Relaxed surfaces of K2WO4 (I4/mmm)

Miller indices refer to the conventional cell with roughly a = 4.0 Å, c = 13.3 Å. A slab's termination, or an adsorbate's site, needn't be the most stable one. Unless it was free, the lattice is the bulk crystal's, which may come from another functional.

A (001) slab (4 K, 8 O and 2 W atoms), relaxed in r2SCAN:
14
Lattice="3.9065 0 0 0 3.9065 0 0 0 26.6298" pbc="T T F"
K 0 0 7.797
O 1.953 1.953 8.067
O 1.953 0 9.926
O 0 1.953 9.926
W 1.953 1.953 9.927
O 1.953 1.953 11.794
K 0 0 12.081
K 1.953 1.953 14.548
O 0 0 14.836
W 0 0 16.703
O 1.953 0 16.703
O 0 1.953 16.703
O 0 0 18.563
K 1.953 1.953 18.833
